Relaxed structures from a DFT study of the Si vacancy on Ir/Si-terminated MnP-type IrSi(010)

They can include metastable forms and reference structures, such as a clean host or a free molecule. Learned potentials proposed many of the starting structures, and made any amorphous part.

A slab (Ir48Si47), relaxed in r2SCAN with the first 32 atoms held:
95
Lattice="11.0834 6.2696 0 0 12.5393 0 0 0 23" pbc="T T F"
Si 1.006 2.739 6.5
Ir 2.779 4.422 6.5
Ir 0.008 4.983 6.5
Ir 5.549 4.983 6.5
Si 3.777 6.666 6.5
Si 9.318 6.666 6.5
Si 1.006 9.008 6.5
Si 6.547 9.008 6.5
Ir 2.779 10.691 6.5
Ir 8.32 10.691 6.5
Ir 0.008 11.252 6.5
Ir 5.549 11.252 6.5
Si 3.777 12.935 6.5
Si 9.318 12.935 6.5
Si 6.547 15.278 6.5
Ir 8.32 16.961 6.5
Ir 2.763 1.848 8.127
Si 4.536 3.531 8.127
Si 1.765 5.873 8.127
Si 7.307 5.873 8.127
Ir 5.534 7.557 8.127
Ir 11.076 7.557 8.127
Ir 2.763 8.117 8.127
Ir 8.305 8.117 8.127
Si 4.536 9.801 8.127
Si 10.078 9.801 8.127
Si 1.765 12.143 8.127
Si 7.307 12.143 8.127
Ir 5.534 13.826 8.127
Ir 11.076 13.826 8.127
Ir 8.305 14.387 8.127
Si 10.078 16.07 8.127
Ir 2.768 4.436 9.743
Ir 2.77 10.687 9.737
Ir -0.001 11.242 9.738
Ir 5.541 11.241 9.737
Si 3.779 12.899 9.743
Si 0.988 2.763 9.759
Ir 5.542 4.974 9.77
Si 3.77 6.654 9.771
Si 9.315 6.656 9.772
Si 1.003 9.022 9.769
Si 6.55 9.034 9.761
Ir 8.312 10.698 9.756
Ir 11.076 11.249 9.763
Si 9.313 12.921 9.772
Si 6.557 15.309 9.757
Ir 8.315 16.982 9.762
Ir 2.753 1.868 11.281
Ir 11.075 7.523 11.332
Ir 5.525 7.579 11.321
Ir 5.534 13.793 11.295
Ir 11.066 13.814 11.35
Ir 8.297 14.414 11.337
Si 4.511 3.528 11.416
Si 1.728 5.856 11.369
Si 7.28 5.86 11.401
Ir 2.758 8.139 11.371
Ir 8.301 8.141 11.362
Si 10.07 9.816 11.41
Si 4.522 9.85 11.406
Si 1.752 12.101 11.389
Si 7.299 12.113 11.399
Si 10.074 16.113 11.404
Si 3.775 12.955 12.917
Si 1.022 2.69 13.027
Ir 2.749 4.435 12.96
Ir 5.605 4.995 12.982
Si 3.794 6.595 13.014
Si 9.34 6.66 13.019
Si 1.011 9.038 13.007
Si 6.521 9.027 13.013
Si 9.299 12.93 13.003
Si 6.486 15.32 12.996
Ir 8.326 16.981 13.127
Ir 8.257 10.748 13.188
Ir 2.755 10.762 13.187
Ir 5.498 11.248 13.18
Ir 11.04 11.181 13.162
Ir 11.081 17.505 13.156
Ir 2.828 1.838 14.425
Ir 5.434 7.543 14.426
Ir 2.68 8.082 14.383
Ir 8.204 8.11 14.411
Ir 5.417 13.844 14.401
Ir 10.995 13.806 14.391
Ir 8.181 14.408 14.411
Si 1.758 5.955 14.496
Si 7.24 5.993 14.524
Ir 10.989 7.557 14.493
Si 10.052 15.907 14.543
Si 4.465 9.65 14.572
Si 10.009 9.655 14.571
Si 7.225 12.322 14.579
Si 1.762 12.374 14.554

A slab (Ir48Si47), relaxed in r2SCAN with the first 32 atoms held:
95
Lattice="11.0834 6.2696 0 0 12.5393 0 0 0 23" pbc="T T F"
Si 1.006 2.739 6.5
Ir 2.779 4.422 6.5
Ir 0.008 4.983 6.5
Ir 5.549 4.983 6.5
Si 3.777 6.666 6.5
Si 9.318 6.666 6.5
Si 1.006 9.008 6.5
Si 6.547 9.008 6.5
Ir 2.779 10.691 6.5
Ir 8.32 10.691 6.5
Ir 0.008 11.252 6.5
Ir 5.549 11.252 6.5
Si 3.777 12.935 6.5
Si 9.318 12.935 6.5
Si 6.547 15.278 6.5
Ir 8.32 16.961 6.5
Ir 2.763 1.848 8.127
Si 4.536 3.531 8.127
Si 1.765 5.873 8.127
Si 7.307 5.873 8.127
Ir 5.534 7.557 8.127
Ir 11.076 7.557 8.127
Ir 2.763 8.117 8.127
Ir 8.305 8.117 8.127
Si 4.536 9.801 8.127
Si 10.078 9.801 8.127
Si 1.765 12.143 8.127
Si 7.307 12.143 8.127
Ir 5.534 13.826 8.127
Ir 11.076 13.826 8.127
Ir 8.305 14.387 8.127
Si 10.078 16.07 8.127
Ir 2.773 4.415 9.748
Si 3.793 6.617 9.738
Si 9.319 6.633 9.74
Si 1.005 9.049 9.726
Ir 2.785 10.707 9.745
Ir 8.329 10.709 9.748
Ir 0.008 11.244 9.72
Ir 8.312 16.967 9.741
Si 0.993 2.752 9.806
Ir 0.005 4.947 9.815
Ir 5.548 4.968 9.769
Si 6.554 9.037 9.753
Ir 5.557 11.252 9.755
Si 3.795 12.922 9.766
Si 9.317 12.913 9.761
Si 6.534 15.287 9.779
Ir 2.755 8.124 11.211
Ir 2.73 1.822 11.274
Ir 11.031 7.442 11.286
Ir 5.525 7.562 11.328
Ir 8.294 8.143 11.292
Ir 11.076 13.835 11.277
Ir 8.29 14.417 11.339
Si 10.059 16.061 11.336
Si 4.463 3.553 11.394
Si 1.783 5.873 11.396
Si 7.302 5.861 11.382
Si 4.534 9.805 11.365
Si 1.738 12.107 11.384
Si 7.307 12.131 11.383
Ir 5.519 13.814 11.355
Si 10.117 9.77 11.476
Si 9.392 6.654 12.947
Ir 2.841 10.571 12.907
Ir 0.081 5.165 12.971
Si 3.699 6.814 13.026
Si 1.029 8.925 13.03
Si 6.563 9.038 12.988
Ir 8.363 10.775 13.036
Ir 0.014 11.182 13.036
Si 3.634 12.847 13.049
Si 9.38 12.984 13.018
Si 6.542 15.344 12.984
Ir 5.54 5.014 13.057
Ir 5.549 11.246 13.111
Ir 2.774 4.657 13.201
Ir 8.317 17.029 13.161
Ir 10.733 8.89 13.669
Si 0.791 0.598 14.015
Ir 2.496 2.1 14.138
Ir 8.315 8.155 14.283
Ir 5.344 13.871 14.315
Ir 5.422 7.61 14.429
Ir 8.2 14.411 14.402
Si 4.5 3.451 14.496
Si 7.285 6.13 14.47
Si 4.484 9.737 14.525
Si 7.255 12.316 14.457
Si 10.046 15.973 14.54
Ir 2.664 8.231 14.598
Ir 10.96 13.871 14.568
Si 1.09 3.941 14.912
Si 1.752 6.133 14.878

A slab (Ir48Si47), relaxed in r2SCAN with the first 32 atoms held:
95
Lattice="11.0834 6.2696 0 0 12.5393 0 0 0 23" pbc="T T F"
Si 1.006 2.739 6.5
Ir 2.779 4.422 6.5
Ir 0.008 4.983 6.5
Ir 5.549 4.983 6.5
Si 3.777 6.666 6.5
Si 9.318 6.666 6.5
Si 1.006 9.008 6.5
Si 6.547 9.008 6.5
Ir 2.779 10.691 6.5
Ir 8.32 10.691 6.5
Ir 0.008 11.252 6.5
Ir 5.549 11.252 6.5
Si 3.777 12.935 6.5
Si 9.318 12.935 6.5
Si 6.547 15.278 6.5
Ir 8.32 16.961 6.5
Ir 2.763 1.848 8.127
Si 4.536 3.531 8.127
Si 1.765 5.873 8.127
Si 7.307 5.873 8.127
Ir 5.534 7.557 8.127
Ir 11.076 7.557 8.127
Ir 2.763 8.117 8.127
Ir 8.305 8.117 8.127
Si 4.536 9.801 8.127
Si 10.078 9.801 8.127
Si 1.765 12.143 8.127
Si 7.307 12.143 8.127
Ir 5.534 13.826 8.127
Ir 11.076 13.826 8.127
Ir 8.305 14.387 8.127
Si 10.078 16.07 8.127
Ir 2.76 10.69 9.746
Ir 8.313 10.707 9.742
Ir 5.538 11.217 9.716
Si 3.756 12.886 9.735
Si 6.564 15.319 9.72
Ir 8.317 16.976 9.735
Si 0.996 2.761 9.765
Ir 2.765 4.436 9.755
Ir 5.546 4.966 9.772
Si 9.319 6.639 9.766
Si 3.776 6.655 9.78
Si 0.987 9.025 9.788
Si 6.551 9.024 9.759
Ir 11.079 11.251 9.761
Si 9.319 12.913 9.761
Ir 11.079 17.505 9.765
Ir 5.543 13.742 11.175
Ir 2.769 1.856 11.314
Ir 5.539 7.529 11.339
Ir 11.076 7.531 11.332
Ir 8.313 8.157 11.317
Ir 8.31 14.399 11.333
Si 4.503 3.528 11.395
Si 1.725 5.877 11.371
Ir 2.763 8.151 11.377
Si 10.072 9.83 11.411
Si 4.521 9.866 11.415
Si 1.776 12.117 11.411
Si 7.296 12.07 11.419
Ir 11.059 13.822 11.363
Si 7.317 5.799 11.498
Si 9.995 16.165 11.455
Si 6.5 15.108 12.841
Si 6.578 9.06 12.917
Si 1.001 2.703 13.018
Ir 2.735 4.453 12.952
Ir 5.613 4.862 13.003
Si 3.858 6.591 13.032
Si 9.294 6.685 13.022
Si 1.036 9.06 12.999
Si 3.908 13.033 13.017
Si 9.28 12.955 13.052
Ir 2.78 10.774 13.17
Ir 11.012 11.176 13.202
Ir 0.008 11.261 13.153
Ir 5.519 11.274 13.217
Ir 8.247 10.769 13.273
Ir 8.319 17.098 13.324
Ir 2.804 1.885 14.424
Ir 5.605 7.6 14.355
Ir 2.703 8.076 14.379
Ir 8.197 8.145 14.42
Ir 11.008 13.831 14.378
Si 1.756 5.958 14.475
Ir 10.973 7.554 14.486
Si 4.511 9.589 14.543
Si 1.797 12.404 14.525
Ir 8.213 14.529 14.505
Si 9.998 9.642 14.609
Si 7.176 12.449 14.58
Si 10.124 15.952 14.578
Ir 5.451 14.088 14.66
Si 6.439 3.741 14.938

A slab (Ir48Si47), relaxed in r2SCAN with the first 32 atoms held:
95
Lattice="11.0834 6.2696 0 0 12.5393 0 0 0 23" pbc="T T F"
Si 1.006 2.739 6.5
Ir 2.779 4.422 6.5
Ir 0.008 4.983 6.5
Ir 5.549 4.983 6.5
Si 3.777 6.666 6.5
Si 9.318 6.666 6.5
Si 1.006 9.008 6.5
Si 6.547 9.008 6.5
Ir 2.779 10.691 6.5
Ir 8.32 10.691 6.5
Ir 0.008 11.252 6.5
Ir 5.549 11.252 6.5
Si 3.777 12.935 6.5
Si 9.318 12.935 6.5
Si 6.547 15.278 6.5
Ir 8.32 16.961 6.5
Ir 2.763 1.848 8.127
Si 4.536 3.531 8.127
Si 1.765 5.873 8.127
Si 7.307 5.873 8.127
Ir 5.534 7.557 8.127
Ir 11.076 7.557 8.127
Ir 2.763 8.117 8.127
Ir 8.305 8.117 8.127
Si 4.536 9.801 8.127
Si 10.078 9.801 8.127
Si 1.765 12.143 8.127
Si 7.307 12.143 8.127
Ir 5.534 13.826 8.127
Ir 11.076 13.826 8.127
Ir 8.305 14.387 8.127
Si 10.078 16.07 8.127
Ir 2.761 4.453 9.745
Si 9.301 6.625 9.744
Ir 2.776 10.678 9.73
Ir 8.313 10.7 9.748
Ir 0.002 11.246 9.721
Si 3.806 12.857 9.721
Si 1.002 2.772 9.752
Ir 5.537 4.977 9.777
Si 3.782 6.651 9.768
Si 0.992 9.025 9.771
Si 6.53 9.014 9.789
Ir 5.554 11.229 9.785
Ir 11.076 11.249 9.793
Si 9.305 12.928 9.777
Si 6.536 15.286 9.782
Ir 8.302 16.96 9.761
Ir 2.779 1.865 11.182
Ir 11.067 7.483 11.255
Ir 2.759 8.113 11.309
Ir 8.311 8.12 11.292
Si 4.507 3.559 11.407
Si 1.749 5.838 11.438
Si 7.292 5.856 11.421
Ir 5.528 7.563 11.397
Si 10.03 9.832 11.393
Si 1.752 12.096 11.407
Si 7.283 12.085 11.431
Ir 5.527 13.815 11.352
Ir 11.074 13.865 11.39
Ir 8.295 14.405 11.363
Si 10.039 16.109 11.371
Si 4.48 9.851 11.45
Si 1.503 2.308 13.027
Ir 0.032 5.11 13.023
Si 3.699 6.707 13.043
Si 9.312 12.944 13.012
Si 6.522 15.284 13.017
Ir 11.035 17.5 12.967
Ir 5.48 4.975 13.149
Si 9.284 6.712 13.058
Si 6.544 8.991 13.1
Si 1.04 9.06 13.066
Ir 2.794 10.728 13.083
Si 3.624 13 13.144
Ir 2.731 4.473 13.189
Ir 8.31 10.738 13.163
Ir 5.522 11.239 13.197
Ir 8.253 17.039 13.213
Ir 10.376 8.88 13.58
Ir 10.947 13.888 14.446
Ir 8.209 14.412 14.427
Ir 5.337 7.576 14.522
Ir 2.622 8.125 14.538
Ir 5.393 13.825 14.472
Si 10.042 16.017 14.525
Si 4.567 3.44 14.617
Si 7.18 6.041 14.586
Ir 8.121 8.075 14.581
Si 4.411 9.701 14.569
Si 7.276 12.303 14.553
Si 1.632 6.004 14.781
Ir 2.749 2.066 14.9
Si 0.897 3.723 14.987

A slab (Ir48Si47), relaxed in r2SCAN with the first 32 atoms held:
95
Lattice="11.0834 6.2696 0 0 12.5393 0 0 0 23" pbc="T T F"
Si 1.006 2.739 6.5
Ir 2.779 4.422 6.5
Ir 0.008 4.983 6.5
Ir 5.549 4.983 6.5
Si 3.777 6.666 6.5
Si 9.318 6.666 6.5
Si 1.006 9.008 6.5
Si 6.547 9.008 6.5
Ir 2.779 10.691 6.5
Ir 8.32 10.691 6.5
Ir 0.008 11.252 6.5
Ir 5.549 11.252 6.5
Si 3.777 12.935 6.5
Si 9.318 12.935 6.5
Si 6.547 15.278 6.5
Ir 8.32 16.961 6.5
Ir 2.763 1.848 8.127
Si 4.536 3.531 8.127
Si 1.765 5.873 8.127
Si 7.307 5.873 8.127
Ir 5.534 7.557 8.127
Ir 11.076 7.557 8.127
Ir 2.763 8.117 8.127
Ir 8.305 8.117 8.127
Si 4.536 9.801 8.127
Si 10.078 9.801 8.127
Si 1.765 12.143 8.127
Si 7.307 12.143 8.127
Ir 5.534 13.826 8.127
Ir 11.076 13.826 8.127
Ir 8.305 14.387 8.127
Si 10.078 16.07 8.127
Si 1.033 2.771 9.737
Ir 2.782 4.431 9.745
Ir 5.547 4.973 9.744
Si 9.296 6.607 9.725
Ir 8.312 10.703 9.729
Ir 0.003 11.23 9.716
Ir 8.303 16.952 9.745
Ir 0.012 4.975 9.758
Si 3.788 6.636 9.755
Si 1.015 9.032 9.764
Si 6.534 9.026 9.764
Ir 2.779 10.709 9.762
Ir 5.54 11.247 9.771
Si 3.772 12.933 9.789
Si 9.323 12.924 9.763
Si 6.525 15.291 9.781
Ir 11.06 7.48 11.223
Ir 5.534 7.526 11.349
Ir 2.772 8.09 11.31
Ir 8.295 8.132 11.286
Ir 11.081 13.829 11.342
Ir 8.287 14.42 11.346
Ir 2.744 1.889 11.383
Si 4.518 3.591 11.428
Si 1.805 5.834 11.43
Si 7.3 5.83 11.419
Si 4.516 9.801 11.398
Si 10.029 9.783 11.361
Si 1.756 12.129 11.425
Si 7.275 12.138 11.358
Ir 5.508 13.823 11.36
Si 10.048 16.085 11.355
Si 0.855 2.641 12.915
Ir 0.032 4.976 12.871
Si 9.457 6.667 12.906
Ir 0.007 11.178 12.941
Si 1.072 8.999 13.039
Si 6.615 9.003 12.999
Ir 2.839 10.64 12.982
Ir 8.311 10.723 12.959
Si 9.343 12.887 12.957
Si 6.544 15.316 13.033
Si 3.748 6.687 13.068
Ir 5.552 11.223 13.109
Si 3.684 12.867 13.068
Ir 5.503 4.947 13.179
Ir 8.292 17.061 13.219
Ir 2.712 4.504 13.289
Ir 8.604 8.176 14.341
Ir 2.603 1.931 14.399
Ir 5.517 7.575 14.419
Ir 5.402 13.807 14.39
Ir 11.01 13.792 14.392
Ir 8.258 14.37 14.357
Si 7.414 6.212 14.538
Ir 2.717 8.171 14.523
Si 4.509 9.693 14.513
Si 7.306 12.27 14.452
Si 10.087 15.945 14.482
Si 4.476 3.362 14.584
Si 1.807 6.093 14.889
Ir 0.009 1.957 14.955
Si 0.632 4.096 14.987

A slab (Ir48Si47), relaxed in r2SCAN with the first 32 atoms held:
95
Lattice="11.0834 6.2696 0 0 12.5393 0 0 0 23" pbc="T T F"
Si 1.006 2.739 6.5
Ir 2.779 4.422 6.5
Ir 0.008 4.983 6.5
Ir 5.549 4.983 6.5
Si 3.777 6.666 6.5
Si 9.318 6.666 6.5
Si 1.006 9.008 6.5
Si 6.547 9.008 6.5
Ir 2.779 10.691 6.5
Ir 8.32 10.691 6.5
Ir 0.008 11.252 6.5
Ir 5.549 11.252 6.5
Si 3.777 12.935 6.5
Si 9.318 12.935 6.5
Si 6.547 15.278 6.5
Ir 8.32 16.961 6.5
Ir 2.763 1.848 8.127
Si 4.536 3.531 8.127
Si 1.765 5.873 8.127
Si 7.307 5.873 8.127
Ir 5.534 7.557 8.127
Ir 11.076 7.557 8.127
Ir 2.763 8.117 8.127
Ir 8.305 8.117 8.127
Si 4.536 9.801 8.127
Si 10.078 9.801 8.127
Si 1.765 12.143 8.127
Si 7.307 12.143 8.127
Ir 5.534 13.826 8.127
Ir 11.076 13.826 8.127
Ir 8.305 14.387 8.127
Si 10.078 16.07 8.127
Si 9.312 6.625 9.732
Ir 2.777 10.686 9.744
Ir 8.318 10.7 9.734
Ir 0.005 11.247 9.724
Si 1.01 2.75 9.811
Ir 2.759 4.413 9.772
Ir 0.002 4.99 9.751
Ir 5.536 4.961 9.807
Si 3.784 6.623 9.752
Si 0.996 9.028 9.757
Si 6.531 9.021 9.777
Ir 5.547 11.239 9.785
Si 3.785 12.91 9.772
Si 9.313 12.93 9.769
Si 6.539 15.28 9.782
Ir 8.307 16.965 9.756
Ir 2.753 1.786 11.31
Ir 11.057 7.487 11.28
Ir 2.757 8.084 11.261
Ir 8.311 8.129 11.266
Si 10.057 9.842 11.335
Ir 8.308 14.422 11.348
Si 4.463 3.512 11.393
Si 1.735 5.824 11.435
Si 7.313 5.862 11.407
Ir 5.534 7.563 11.385
Si 4.512 9.802 11.415
Si 1.742 12.077 11.402
Si 7.303 12.105 11.4
Ir 5.54 13.795 11.364
Ir 11.076 13.853 11.363
Si 10.061 16.111 11.377
Si 3.696 6.725 13.011
Ir 2.824 10.592 13.003
Si 3.693 12.843 13.028
Si 9.323 12.982 13.034
Si 6.562 15.306 12.983
Ir 5.523 4.987 13.054
Ir 0.037 5.106 13.08
Si 9.217 6.712 13.084
Si 6.611 8.942 13.112
Si 0.999 9.025 13.058
Ir 8.287 10.805 13.125
Ir 11.061 17.546 13.072
Ir 2.767 4.511 13.21
Ir 5.538 11.204 13.171
Ir 8.29 17.043 13.211
Ir 10.185 8.882 13.501
Si 0.769 0.953 13.67
Ir 5.409 13.82 14.369
Ir 8.204 14.436 14.442
Ir 2.739 1.894 14.507
Si 0.976 3.385 14.511
Si 4.569 3.438 14.51
Ir 5.311 7.554 14.518
Ir 10.949 13.886 14.509
Si 1.67 6.05 14.643
Si 7.141 5.997 14.599
Ir 2.62 8.155 14.555
Si 4.451 9.699 14.562
Si 7.27 12.321 14.558
Si 10.051 16.003 14.572
Ir 8.086 8.027 14.698

A slab (Ir48Si47), relaxed in r2SCAN with the first 32 atoms held:
95
Lattice="11.0834 6.2696 0 0 12.5393 0 0 0 23" pbc="T T F"
Si 1.006 2.739 6.5
Ir 2.779 4.422 6.5
Ir 0.008 4.983 6.5
Ir 5.549 4.983 6.5
Si 3.777 6.666 6.5
Si 9.318 6.666 6.5
Si 1.006 9.008 6.5
Si 6.547 9.008 6.5
Ir 2.779 10.691 6.5
Ir 8.32 10.691 6.5
Ir 0.008 11.252 6.5
Ir 5.549 11.252 6.5
Si 3.777 12.935 6.5
Si 9.318 12.935 6.5
Si 6.547 15.278 6.5
Ir 8.32 16.961 6.5
Ir 2.763 1.848 8.127
Si 4.536 3.531 8.127
Si 1.765 5.873 8.127
Si 7.307 5.873 8.127
Ir 5.534 7.557 8.127
Ir 11.076 7.557 8.127
Ir 2.763 8.117 8.127
Ir 8.305 8.117 8.127
Si 4.536 9.801 8.127
Si 10.078 9.801 8.127
Si 1.765 12.143 8.127
Si 7.307 12.143 8.127
Ir 5.534 13.826 8.127
Ir 11.076 13.826 8.127
Ir 8.305 14.387 8.127
Si 10.078 16.07 8.127
Si 1.022 2.773 9.735
Si 9.305 6.623 9.743
Ir 2.769 10.692 9.742
Ir 8.315 10.711 9.746
Ir -0.001 11.22 9.73
Ir 2.773 4.441 9.75
Ir 0 4.969 9.778
Ir 5.547 4.98 9.755
Si 3.774 6.639 9.763
Si 0.989 9.004 9.785
Si 6.54 9.031 9.764
Ir 5.542 11.246 9.771
Si 3.78 12.9 9.751
Si 9.323 12.93 9.775
Si 6.541 15.297 9.775
Ir 8.306 16.96 9.75
Ir 11.078 7.486 11.238
Ir 2.765 1.874 11.296
Ir 5.524 7.543 11.343
Ir 2.747 8.106 11.309
Ir 8.304 8.147 11.306
Ir 5.511 13.839 11.339
Si 4.525 3.584 11.415
Si 1.752 5.814 11.449
Si 7.314 5.859 11.41
Si 4.474 9.829 11.401
Si 10.078 9.791 11.417
Si 1.767 12.124 11.415
Si 7.273 12.143 11.37
Ir 11.069 13.785 11.423
Ir 8.294 14.416 11.37
Si 10.045 16.083 11.37
Si 1.088 2.589 12.904
Ir 11.079 17.471 12.938
Si 3.735 6.685 13.036
Si 9.461 6.73 12.977
Si 6.549 9.053 12.961
Ir 2.823 10.698 13.028
Ir 8.319 10.739 12.971
Si 9.383 12.859 13.012
Si 6.552 15.313 13.012
Ir 0.052 4.874 13.081
Si 1.069 9.036 13.056
Ir 5.534 11.261 13.097
Si 3.629 12.954 13.098
Ir 2.769 4.482 13.157
Ir 5.528 4.969 13.172
Ir 8.301 17.067 13.206
Ir 8.356 8.207 14.325
Ir 5.473 7.594 14.398
Ir 5.394 13.816 14.395
Ir 10.996 13.842 14.427
Ir 8.251 14.377 14.354
Si 7.323 6.156 14.524
Ir 2.712 8.173 14.495
Si 4.496 9.717 14.522
Si 7.297 12.28 14.457
Si 10.071 15.986 14.489
Si 4.554 3.409 14.588
Ir 2.67 2.07 14.671
Ir 10.798 8.734 14.672
Si 1.751 6.099 14.819
Si 1.294 3.937 15.319

A slab (Ir48Si47), relaxed in r2SCAN with the first 32 atoms held:
95
Lattice="11.0834 6.2696 0 0 12.5393 0 0 0 23" pbc="T T F"
Si 1.006 2.739 6.5
Ir 2.779 4.422 6.5
Ir 0.008 4.983 6.5
Ir 5.549 4.983 6.5
Si 3.777 6.666 6.5
Si 9.318 6.666 6.5
Si 1.006 9.008 6.5
Si 6.547 9.008 6.5
Ir 2.779 10.691 6.5
Ir 8.32 10.691 6.5
Ir 0.008 11.252 6.5
Ir 5.549 11.252 6.5
Si 3.777 12.935 6.5
Si 9.318 12.935 6.5
Si 6.547 15.278 6.5
Ir 8.32 16.961 6.5
Ir 2.763 1.848 8.127
Si 4.536 3.531 8.127
Si 1.765 5.873 8.127
Si 7.307 5.873 8.127
Ir 5.534 7.557 8.127
Ir 11.076 7.557 8.127
Ir 2.763 8.117 8.127
Ir 8.305 8.117 8.127
Si 4.536 9.801 8.127
Si 10.078 9.801 8.127
Si 1.765 12.143 8.127
Si 7.307 12.143 8.127
Ir 5.534 13.826 8.127
Ir 11.076 13.826 8.127
Ir 8.305 14.387 8.127
Si 10.078 16.07 8.127
Ir 2.78 4.441 9.749
Ir 2.77 10.691 9.73
Ir 8.318 10.699 9.725
Ir 5.551 11.198 9.703
Si 3.777 12.872 9.702
Ir 8.316 16.979 9.734
Si 0.984 2.778 9.751
Ir 5.551 4.953 9.801
Si 3.796 6.656 9.775
Si 9.305 6.652 9.777
Si 0.994 9.03 9.772
Si 6.556 9.009 9.774
Ir 11.081 11.265 9.759
Si 9.328 12.926 9.765
Si 6.56 15.31 9.779
Ir 11.079 17.513 9.757
Ir 2.74 1.863 11.239
Ir 5.498 13.697 11.159
Si 1.725 5.896 11.333
Ir 11.062 7.544 11.319
Ir 8.291 14.38 11.253
Si 4.571 3.422 11.443
Ir 5.55 7.545 11.394
Ir 2.775 8.166 11.356
Ir 8.304 8.157 11.355
Si 4.544 9.847 11.401
Si 10.048 9.834 11.397
Si 1.747 12.116 11.367
Si 7.323 12.103 11.394
Ir 11.08 13.842 11.366
Si 10.015 16.132 11.421
Si 7.321 5.808 11.46
Ir 2.759 4.465 12.876
Si 3.845 12.952 12.867
Si 1.005 2.731 12.992
Ir 5.592 4.864 12.962
Si 3.856 6.558 12.966
Si 1.043 9.079 12.989
Si 6.608 9.075 13.035
Si 9.275 13.025 13.01
Si 9.335 6.711 13.06
Ir 11.039 11.217 13.118
Ir 0.035 11.279 13.124
Ir 2.796 10.787 13.155
Ir 8.267 10.844 13.245
Ir 5.535 11.304 13.163
Ir 8.343 17.12 13.23
Ir 5.612 14.5 13.717
Ir 2.895 1.938 14.222
Ir 2.733 8.076 14.312
Si 1.767 5.973 14.424
Ir 5.479 7.547 14.353
Si 7.117 12.613 14.391
Ir 11.009 13.841 14.354
Ir 11.024 7.611 14.496
Ir 8.258 8.179 14.467
Si 4.502 9.661 14.539
Si 1.812 12.468 14.464
Ir 8.238 14.607 14.524
Si 10.033 9.722 14.573
Si 10.167 15.975 14.572
Si 6.621 3.82 14.819
Si 7.313 6.101 14.883
